Relaxed structures: Fm-3m LiBr(100) on F-43m AlAs(110)

3 cells of LiBr(100) on 2 of AlAs(110), with [011] along [1-10]; the film is strained by +4.2% and −1.8% in the plane and −0.6% along its normal. The learned potential PET-MAD placed the film on the substrate, for up to three pairs of terminations. DFT then relaxed up to 6 Å on each side of the interface, with the rest of the substrate held and the rest of the film rigid, and the same atoms of each slab alone.

The interface (18 Al, 18 As, 21 Br and 21 Li atoms), relaxed in r2SCAN+rVV10:
78
Lattice="4.0073 0 0 0 11.3344 0 0 0 50.4" pbc="T T F"
As 2 4.08 7.564
As 2 9.747 7.564
Al 4.004 5.238 8.243
Al 4.004 10.906 8.243
Al 2.004 2.849 9.686
Al 2.004 8.516 9.686
As 4.007 1.425 9.799
As 4.007 7.093 9.799
As 2.005 4.222 11.762
Al 0.002 5.653 11.802
As 2.005 9.889 11.762
Al 0.002 11.32 11.802
As 0 1.417 13.785
Al 2.004 2.834 13.785
As 0 7.084 13.785
Al 2.004 8.501 13.785
Al 0 0 15.789
As 2.004 4.25 15.789
Al 0 5.667 15.789
As 2.004 9.918 15.789
As 0 1.417 17.792
Al 2.004 2.834 17.792
As 0 7.084 17.792
Al 2.004 8.501 17.792
As 2.001 4.27 19.78
Al 4.005 5.696 19.822
As 2.001 9.89 19.807
Al 4.005 11.302 19.769
As 4.002 1.419 21.733
Al 1.999 2.829 21.765
As 4.002 7.115 21.862
Al 1.999 8.541 21.873
Al 4.001 5.401 23.622
Al 4 11.203 23.585
As 1.998 4.083 23.799
As 1.997 9.876 23.949
Br 4 1.446 25.855
Li 1.996 8.045 25.943
Br 4.001 6.26 25.951
Li 1.995 3.163 26.143
Li 1.993 10.999 26.647
Br 3.997 9.463 27.059
Br 1.992 3.722 28.814
Li 3.989 5.683 29.225
Br 1.992 0.097 29.364
Li 3.994 1.799 29.37
Br 1.986 7.412 29.399
Li 3.976 9.252 29.475
Br 3.994 1.85 32.016
Li 1.99 3.739 32.016
Br 3.994 5.628 32.016
Li 1.99 7.517 32.016
Br 3.994 9.406 32.016
Li 1.99 11.295 32.016
Li 3.994 1.85 34.72
Br 1.99 3.739 34.72
Li 3.994 5.628 34.72
Br 1.99 7.517 34.72
Li 3.994 9.406 34.72
Br 1.99 11.295 34.72
Br 3.994 1.85 37.425
Li 1.99 3.739 37.425
Br 3.994 5.628 37.425
Li 1.99 7.517 37.425
Br 3.994 9.406 37.425
Li 1.99 11.295 37.425
Br 1.99 3.736 40.086
Br 1.99 7.515 40.086
Br 1.99 11.293 40.086
Li 4.006 1.859 40.168
Li 4.006 5.637 40.168
Li 4.006 9.415 40.168
Li 1.992 3.741 42.637
Li 1.992 7.519 42.637
Li 1.992 11.297 42.637
Br 3.995 1.846 42.863
Br 3.995 5.624 42.863
Br 3.995 9.402 42.863

The strained slab of Fm-3m LiBr(100) alone (21 Br and 21 Li atoms), relaxed in r2SCAN+rVV10:
42
Lattice="4.0073 0 0 0 11.3344 0 0 0 30.24" pbc="T T F"
Br 3.989 1.855 6.978
Br 3.989 5.633 6.978
Br 3.989 9.411 6.978
Li 1.984 3.746 7.204
Li 1.984 7.524 7.204
Li 1.984 11.303 7.204
Li 3.986 1.861 9.673
Li 3.986 5.639 9.673
Li 3.986 9.417 9.673
Br 1.984 3.747 9.754
Br 1.984 7.525 9.754
Br 1.984 11.303 9.754
Br 3.987 1.859 12.415
Li 1.983 3.748 12.415
Br 3.987 5.637 12.415
Li 1.983 7.526 12.415
Br 3.987 9.415 12.415
Li 1.983 11.304 12.415
Li 3.987 1.859 15.12
Br 1.983 3.748 15.12
Li 3.987 5.637 15.12
Br 1.983 7.526 15.12
Li 3.987 9.415 15.12
Br 1.983 11.304 15.12
Br 3.987 1.859 17.824
Li 1.983 3.748 17.824
Br 3.987 5.637 17.824
Li 1.983 7.526 17.824
Br 3.987 9.415 17.824
Li 1.983 11.304 17.824
Br 1.983 3.746 20.486
Br 1.983 7.524 20.486
Br 1.983 11.302 20.486
Li 4 1.868 20.567
Li 4 5.646 20.567
Li 4 9.424 20.567
Li 1.985 3.75 23.036
Li 1.985 7.528 23.036
Li 1.985 11.306 23.036
Br 3.988 1.856 23.262
Br 3.988 5.634 23.262
Br 3.988 9.412 23.262
